Relaxed structures from a DFT study of interstitial H next to interstitial O in Y2O3 (Ia-3)

They can include metastable forms and reference structures, such as a clean host or a free molecule. Learned potentials proposed many of the starting structures, and made any amorphous part.

A periodic cell (HO97Y64, charge -1), relaxed in HSE06:
162
Lattice="0 -10.5872 -10.5872 10.5872 0 10.5872 -10.5872 -10.5872 0" pbc="T T T"
O -1.601 -11.865 -9.41
O -4.138 -14.266 -9.312
O -6.577 -17.04 -8.976
Y -7.942 -18.535 -7.939
Y -4.961 -15.873 -7.946
Y -2.653 -13.231 -7.937
Y -0.347 -10.589 -7.93
O -6.57 -14.714 -6.9
O -4.033 -11.735 -6.9
O 1.267 -9.432 -6.894
O -6.458 -19.572 -6.569
O -4.148 -17.47 -6.585
O -1.167 -12.191 -6.558
O -3.706 -14.593 -6.457
O -8.979 -17.157 -6.443
O -1.609 -9.32 -6.433
Y -5.303 -13.224 -5.643
Y -0.001 -7.945 -5.638
Y -2.65 -16.198 -5.296
Y -7.934 -15.539 -5.292
Y -2.652 -10.934 -5.29
Y 2.65 -10.239 -5.293
Y -5.296 -18.525 -4.957
Y -0.002 -13.225 -4.949
O -3.812 -19.927 -4.162
O -1.107 -17.309 -4.092
O -6.895 -17.148 -4.13
O -1.621 -14.556 -4.144
O 1.603 -11.85 -4.139
O -3.695 -9.317 -4.141
O -6.439 -14.284 -4.023
O -4.14 -12.191 -4.025
O 1.155 -8.977 -4.025
O -1.162 -6.92 -4.02
O -3.991 -17.064 -3.707
O -9.307 -14.735 -3.683
O 1.279 -14.707 -3.696
O -1.271 -11.731 -3.687
O 3.991 -9.434 -3.68
Y -2.513 -18.646 -2.767
Y -5.608 -15.902 -2.654
Y -0.334 -15.868 -2.65
Y 2.649 -13.229 -2.654
Y -4.952 -10.591 -2.652
Y 0.348 -10.584 -2.653
Y -2.655 -7.942 -2.651
Y 2.65 -7.941 -2.652
Y -7.929 -13.242 -2.645
Y -2.643 -13.229 -2.647
Y 5.634 -10.586 -2.65
Y -0.35 -5.305 -2.643
O 1.276 -17.041 -1.59
O -4.013 -14.726 -1.604
O -6.56 -11.754 -1.603
O 4.015 -11.748 -1.6
O -1.276 -9.43 -1.63
O 1.276 -6.45 -1.61
O -1.235 -20.082 -1.422
O -1.164 -14.27 -1.265
O -9.416 -12.232 -1.251
O 1.152 -12.194 -1.276
O -4.147 -8.983 -1.283
O 6.485 -8.998 -1.289
O 4.142 -6.903 -1.277
O -1.161 -3.716 -1.254
O -1.585 -17.18 -1.192
O -6.881 -14.62 -1.162
O 3.672 -14.607 -1.16
O -3.694 -11.858 -1.163
O 1.604 -9.319 -1.163
O -1.611 -6.569 -1.161
O 6.885 -11.88 -1.144
Y 0 -7.94 -0.365
Y -0.005 -18.545 -0.321
Y -5.282 -13.241 -0.343
Y 5.283 -13.237 -0.34
Y 2.638 -16.224 0.005
Y -2.632 -15.556 -0.012
Y -7.938 -10.943 0.004
Y 2.643 -10.935 -0.004
Y 7.923 -10.257 0.028
Y -2.653 -10.239 -0.02
Y 2.656 -5.643 -0.007
Y -2.653 -4.949 0.004
Y -0.004 -13.238 0.347
Y -5.314 -7.943 0.336
Y 5.315 -7.945 0.325
Y -0.003 -2.655 0.356
O -1.612 -11.86 1.149
O 3.69 -9.314 1.148
O -3.732 -6.547 1.121
O 1.603 -14.609 1.163
O -6.908 -9.321 1.16
O -1.169 -8.973 1.204
O 6.907 -6.567 1.159
O 1.614 -4.025 1.159
O 1.158 -17.483 1.284
O -4.119 -14.276 1.271
O -6.439 -12.195 1.275
O 4.128 -12.191 1.276
O 9.428 -8.971 1.33
O 1.159 -6.898 1.256
O -1.265 -14.727 1.606
O 1.269 -11.749 1.591
O -4.041 -9.426 1.565
O 6.547 -9.419 1.623
O 4.032 -6.451 1.596
O -1.274 -4.133 1.614
O 1.273 -1.161 1.614
Y -0.369 -10.577 2.611
Y 4.931 -10.58 2.65
Y -2.677 -7.926 2.586
Y 2.642 -7.932 2.641
Y 0.355 -5.287 2.638
Y 5.646 -5.288 2.644
Y 0.345 -15.884 2.652
Y -2.641 -13.214 2.672
Y 2.632 -13.226 2.654
Y -5.615 -10.59 2.66
Y 7.935 -7.946 2.658
Y 2.661 -2.644 2.654
O -1.293 -6.444 3.638
O -3.999 -11.733 3.697
O 1.243 -9.419 3.675
O 9.316 -6.456 3.694
O 4.034 -4.131 3.69
O -1.681 -9.322 3.927
O 1.165 -14.292 4.025
O -1.123 -12.174 4.047
O 4.118 -8.976 4.024
O 6.439 -6.898 4.025
O 1.162 -3.678 4.02
O 3.675 -11.848 4.139
O 1.599 -6.55 4.108
O 6.91 -4.025 4.137
O 3.701 -1.268 4.141
Y -0.097 -7.937 4.86
Y 5.332 -2.619 4.954
Y 2.628 -10.218 5.301
Y 7.937 -5.656 5.294
Y 2.647 -4.948 5.288
Y -2.507 -10.842 5.39
Y 5.284 -7.938 5.642
Y -0.003 -13.267 5.66
O 1.6 -11.846 6.467
O -1.136 -9.346 6.52
O 3.694 -6.555 6.454
O 8.98 -4.084 6.454
O 1.26 -8.889 6.554
O 4.145 -3.676 6.563
O 6.487 -1.599 6.573
H -0.202 -9.027 6.674
O 4.036 -9.431 6.898
O 6.557 -6.454 6.9
O -1.234 -11.954 6.996
Y 4.937 -5.291 7.94
Y 7.915 -2.695 7.944
Y 0.288 -10.655 7.979
Y 2.658 -7.941 7.962
O 6.541 -4.167 9.009
O 4.14 -6.882 9.326
O 1.61 -9.336 9.429

A periodic cell (HO97Y64, charge -1), relaxed in DD-r2SCAN (26.7% exact exchange):
162
Lattice="0 -10.5661 -10.5661 10.5661 0 10.5661 -10.5661 -10.5661 0" pbc="T T T"
O -1.596 -11.841 -9.391
O -4.128 -14.238 -9.292
O -6.562 -17.006 -8.957
Y -7.925 -18.498 -7.923
Y -4.951 -15.841 -7.929
Y -2.645 -13.205 -7.921
Y -0.343 -10.568 -7.914
O -6.555 -14.684 -6.886
O -4.022 -11.712 -6.886
O 1.267 -9.413 -6.88
O -6.444 -19.532 -6.556
O -4.137 -17.435 -6.571
O -1.162 -12.167 -6.544
O -8.959 -17.123 -6.43
O -3.696 -14.565 -6.444
O -1.604 -9.302 -6.42
Y -5.29 -13.198 -5.629
Y 0.001 -7.929 -5.625
Y -2.642 -16.166 -5.286
Y -7.916 -15.51 -5.281
Y -2.644 -10.911 -5.279
Y 2.646 -10.221 -5.283
Y -5.284 -18.488 -4.949
Y 0.001 -13.2 -4.94
O -3.804 -19.888 -4.153
O -1.101 -17.279 -4.082
O -6.88 -17.113 -4.121
O -1.615 -14.529 -4.135
O 1.602 -11.827 -4.13
O -3.684 -9.298 -4.132
O -6.424 -14.256 -4.015
O -4.129 -12.167 -4.017
O 1.155 -8.96 -4.016
O -1.157 -6.906 -4.012
O -3.981 -17.031 -3.696
O -9.286 -14.706 -3.675
O 1.278 -14.678 -3.688
O -1.266 -11.709 -3.679
O 3.985 -9.416 -3.671
Y -2.512 -18.606 -2.758
Y -5.593 -15.87 -2.647
Y -0.33 -15.837 -2.645
Y -7.912 -13.215 -2.639
Y -2.636 -13.202 -2.641
Y 2.646 -13.202 -2.648
Y -4.941 -10.57 -2.646
Y 0.348 -10.563 -2.647
Y 5.623 -10.566 -2.644
Y -2.648 -7.926 -2.645
Y 2.646 -7.925 -2.646
Y -0.346 -5.294 -2.638
O 1.274 -17.007 -1.586
O -4.003 -14.696 -1.601
O -6.545 -11.73 -1.599
O 4.009 -11.725 -1.596
O -1.271 -9.411 -1.626
O 1.275 -6.437 -1.606
O -1.23 -20.04 -1.422
O -1.159 -14.242 -1.262
O 1.152 -12.17 -1.272
O -4.136 -8.965 -1.279
O 6.474 -8.977 -1.286
O 4.135 -6.889 -1.273
O -1.157 -3.707 -1.251
O -1.583 -17.145 -1.189
O -6.866 -14.591 -1.159
O 3.666 -14.578 -1.157
O -9.395 -12.205 -1.25
O -3.685 -11.834 -1.16
O 1.603 -9.301 -1.161
O -1.606 -6.555 -1.157
O 6.873 -11.855 -1.141
Y 0.003 -7.924 -0.362
Y -0.003 -18.507 -0.319
Y -5.27 -13.214 -0.34
Y 5.274 -13.211 -0.337
Y 2.635 -16.19 0.006
Y -2.625 -15.526 -0.012
Y -7.921 -10.919 0.003
Y 2.64 -10.911 -0.003
Y -2.646 -10.22 -0.019
Y 7.91 -10.237 0.028
Y 2.652 -5.629 -0.006
Y -2.645 -4.941 0.005
Y -0.002 -13.211 0.344
Y -5.301 -7.927 0.334
Y 5.306 -7.928 0.323
Y -0.001 -2.648 0.353
O -1.608 -11.836 1.147
O 3.684 -9.295 1.146
O -3.722 -6.534 1.12
O 1.602 -14.58 1.162
O -6.892 -9.303 1.159
O -1.165 -8.955 1.203
O 6.895 -6.554 1.158
O 1.613 -4.017 1.156
O 1.158 -17.449 1.282
O -4.109 -14.247 1.269
O -6.424 -12.171 1.273
O 4.122 -12.167 1.274
O 9.411 -8.953 1.326
O 1.159 -6.884 1.254
O -1.261 -14.697 1.604
O 1.268 -11.725 1.589
O -4.031 -9.408 1.563
O 6.536 -9.4 1.62
O 4.026 -6.438 1.593
O -1.269 -4.124 1.611
O 1.272 -1.159 1.611
Y 0.345 -15.852 2.647
Y 2.629 -13.199 2.649
Y -0.364 -10.557 2.606
Y 4.925 -10.559 2.645
Y -2.669 -7.91 2.582
Y 2.639 -7.917 2.636
Y 0.354 -5.277 2.634
Y 5.635 -5.277 2.639
Y 2.657 -2.639 2.648
Y -2.633 -13.188 2.667
Y -5.6 -10.568 2.655
Y 7.921 -7.929 2.654
O -1.288 -6.431 3.632
O -3.987 -11.707 3.694
O 1.243 -9.402 3.668
O 9.3 -6.443 3.686
O 4.028 -4.123 3.683
O -1.675 -9.304 3.922
O 1.165 -14.263 4.018
O -1.119 -12.152 4.038
O 4.113 -8.957 4.016
O 6.428 -6.884 4.017
O 1.161 -3.671 4.013
O 3.67 -11.824 4.132
O 1.597 -6.538 4.101
O 6.898 -4.017 4.13
O 3.695 -1.265 4.133
Y -0.091 -7.926 4.855
Y 5.322 -2.615 4.947
Y 2.626 -10.199 5.292
Y 7.923 -5.643 5.284
Y 2.643 -4.941 5.278
Y -2.504 -10.82 5.378
Y -0.001 -13.241 5.646
Y 5.276 -7.922 5.63
O 3.689 -6.542 6.442
O 8.963 -4.076 6.442
O 1.6 -11.823 6.452
O -1.137 -9.327 6.508
O 1.26 -8.87 6.542
O 4.138 -3.669 6.55
O 6.475 -1.597 6.561
H -0.227 -8.988 6.682
O 4.031 -9.412 6.886
O 6.546 -6.44 6.887
O -1.23 -11.928 6.981
Y 2.655 -7.924 7.946
Y 4.931 -5.281 7.925
Y 7.901 -2.689 7.929
Y 0.289 -10.63 7.956
O 6.53 -4.158 8.992
O 4.133 -6.867 9.308
O 1.61 -9.317 9.41

A periodic cell (HO97Y64, charge -1), relaxed in r2SCAN:
162
Lattice="0 -10.6089 -10.6089 10.6089 0 10.6089 -10.6089 -10.6089 0" pbc="T T T"
O -1.602 -11.891 -9.431
O -4.147 -14.295 -9.328
O -6.591 -17.073 -8.993
Y -7.957 -18.573 -7.955
Y -4.973 -15.905 -7.961
Y -2.657 -13.258 -7.952
Y -0.343 -10.61 -7.946
O -6.584 -14.745 -6.914
O -4.037 -11.757 -6.914
O 1.273 -9.453 -6.907
O -6.467 -19.612 -6.584
O -4.157 -17.506 -6.6
O -1.165 -12.217 -6.573
O -8.996 -17.194 -6.454
O -3.712 -14.621 -6.467
O -1.611 -9.337 -6.444
Y -5.312 -13.251 -5.651
Y 0 -7.961 -5.647
Y -2.653 -16.229 -5.307
Y -7.949 -15.574 -5.302
Y -2.655 -10.954 -5.3
Y 2.657 -10.263 -5.304
Y -5.305 -18.563 -4.97
Y 0 -13.253 -4.961
O -3.819 -19.967 -4.172
O -1.623 -14.584 -4.154
O -3.7 -9.334 -4.15
O -1.104 -17.346 -4.098
O -6.908 -17.184 -4.14
O 1.609 -11.876 -4.149
O -6.448 -14.314 -4.029
O -4.148 -12.217 -4.031
O 1.157 -8.995 -4.031
O -1.161 -6.934 -4.026
O -3.994 -17.099 -3.712
O -9.322 -14.767 -3.689
O 1.285 -14.739 -3.703
O -1.273 -11.753 -3.693
O 3.999 -9.456 -3.686
Y -2.518 -18.683 -2.771
Y -5.614 -15.935 -2.658
Y -0.33 -15.9 -2.655
Y -2.647 -13.256 -2.651
Y 2.656 -13.256 -2.659
Y -4.963 -10.612 -2.657
Y 0.348 -10.606 -2.658
Y 5.645 -10.608 -2.654
Y -2.659 -7.958 -2.656
Y 2.657 -7.957 -2.657
Y -7.943 -13.269 -2.65
Y -0.346 -5.316 -2.648
O 1.282 -17.074 -1.593
O -4.017 -14.759 -1.607
O -6.573 -11.776 -1.606
O 4.023 -11.77 -1.603
O -1.278 -9.451 -1.633
O 1.282 -6.461 -1.613
O -1.236 -20.124 -1.426
O -1.162 -14.299 -1.269
O -9.434 -12.257 -1.255
O 1.154 -12.219 -1.279
O -4.156 -9.001 -1.286
O 6.5 -9.014 -1.294
O 4.154 -6.917 -1.28
O -1.16 -3.722 -1.258
O -1.588 -17.217 -1.193
O -6.893 -14.648 -1.162
O 3.68 -14.635 -1.16
O -3.7 -11.884 -1.163
O 1.61 -9.336 -1.163
O -1.613 -6.584 -1.16
O 6.901 -11.906 -1.144
Y 0.002 -7.956 -0.363
Y -0.003 -18.582 -0.319
Y -5.291 -13.269 -0.341
Y 5.295 -13.264 -0.337
Y 2.645 -16.254 0.006
Y -2.635 -15.59 -0.012
Y -7.952 -10.963 0.005
Y 2.651 -10.954 -0.003
Y -2.657 -10.262 -0.019
Y 7.941 -10.281 0.029
Y 2.663 -5.651 -0.007
Y -2.656 -4.961 0.005
Y -0.002 -13.265 0.345
Y -5.323 -7.959 0.335
Y 5.328 -7.961 0.323
Y -0.001 -2.66 0.355
O 3.699 -9.331 1.148
O -3.739 -6.562 1.122
O 1.608 -14.637 1.165
O -1.615 -11.886 1.15
O -6.921 -9.339 1.162
O -1.168 -8.991 1.209
O 6.923 -6.582 1.16
O 1.62 -4.031 1.16
O 1.16 -17.519 1.289
O -4.127 -14.305 1.276
O -6.448 -12.22 1.281
O 4.14 -12.216 1.281
O 9.451 -8.989 1.334
O 1.161 -6.912 1.261
O -1.269 -14.758 1.61
O 1.275 -11.77 1.595
O -4.046 -9.448 1.569
O 6.564 -9.44 1.627
O 4.04 -6.463 1.6
O -1.277 -4.143 1.618
O 1.279 -1.162 1.618
Y -0.366 -10.599 2.616
Y -2.682 -7.941 2.591
Y 2.649 -7.948 2.647
Y 0.355 -5.298 2.644
Y 5.657 -5.298 2.649
Y 0.345 -15.916 2.658
Y 2.639 -13.253 2.66
Y -2.644 -13.241 2.679
Y -5.622 -10.612 2.666
Y 4.946 -10.601 2.656
Y 7.953 -7.962 2.665
Y 2.668 -2.65 2.66
O -1.296 -6.455 3.646
O -4.001 -11.752 3.709
O 1.249 -9.441 3.683
O 9.335 -6.467 3.701
O 4.042 -4.142 3.698
O -1.685 -9.341 3.937
O 1.167 -14.321 4.033
O 4.13 -8.993 4.031
O 6.452 -6.912 4.031
O 1.164 -3.686 4.027
O -1.122 -12.201 4.054
O 1.604 -6.566 4.12
O 6.926 -4.031 4.148
O 3.684 -11.874 4.151
O 3.71 -1.272 4.152
Y -0.095 -7.955 4.871
Y 5.344 -2.625 4.968
Y 2.636 -10.241 5.313
Y 7.954 -5.665 5.305
Y 2.654 -4.962 5.3
Y -2.513 -10.865 5.401
Y -0.001 -13.294 5.67
Y 5.297 -7.954 5.652
O 1.606 -11.872 6.478
O -1.139 -9.365 6.533
O 3.703 -6.571 6.466
O 8.999 -4.091 6.467
O 1.264 -8.904 6.57
O 4.157 -3.683 6.579
O 6.5 -1.603 6.589
H -0.207 -9.032 6.7
O 4.044 -9.452 6.914
O 6.573 -6.464 6.915
O -1.236 -11.976 7.012
Y 0.291 -10.675 7.993
Y 2.667 -7.956 7.98
Y 4.951 -5.302 7.957
Y 7.932 -2.701 7.961
O 6.557 -4.177 9.029
O 4.153 -6.894 9.345
O 1.616 -9.354 9.45
